Relaxed crystal structures

InNb(PO4)2 (C2/m), relaxed in r2SCAN:
{"group": "C2/m", "cell": {"a": 8.609, "b": 5.254, "c": 8.346, "beta": 91.72}, "sites": [["In", "2a", 0, 0, 0], ["Nb", "2c", 0, 0, 0.5], ["P", "4i", 0.353, 0, 0.7043], ["O", "4i", 0.2134, 0, 0.5805], ["O", "4i", 0.3067, 0, 0.8735], ["O", "8j", 0.0479, 0.2636, 0.3398]]}

Sr2CrNbO6 (Fm-3m), relaxed in HSE06:
{"group": "Fm-3m", "cell": {"a": 7.868}, "sites": [["Sr", "8c", 0.25, 0.25, 0.25], ["Cr", "4a", 0, 0, 0], ["Nb", "4b", 0.5, 0.5, 0.5], ["O", "24e", 0.2502, 0, 0]]}

Sr2FeNbO6 (Fm-3m), relaxed in r2SCAN:
{"group": "Fm-3m", "cell": {"a": 7.953}, "sites": [["Sr", "8c", 0.25, 0.25, 0.25], ["Fe", "4a", 0, 0, 0], ["Nb", "4b", 0.5, 0.5, 0.5], ["O", "24e", 0.2516, 0, 0]]}

LiNbVO3 (P63mc), relaxed in r2SCAN:
{"group": "P6_3mc", "cell": {"a": 2.928, "c": 15.799}, "sites": [["Nb", "2a", 0, 0, 0], ["O", "2b", "1/3", "2/3", 0.0865], ["V", "2b", "2/3", "1/3", 0.1811], ["O", "2a", 0, 0, 0.2534], ["Li", "2b", "1/3", "2/3", 0.3245], ["O", "2b", "2/3", "1/3", 0.4189]]}

Nb2VO4 (P-3m1), relaxed in r2SCAN:
{"group": "P-3m1", "cell": {"a": 2.949, "c": 10.588}, "sites": [["V", "1a", 0, 0, 0], ["O", "2d", "1/3", "2/3", 0.1235], ["Nb", "2d", "2/3", "1/3", 0.2637], ["O", "2d", "1/3", "2/3", 0.3724]]}
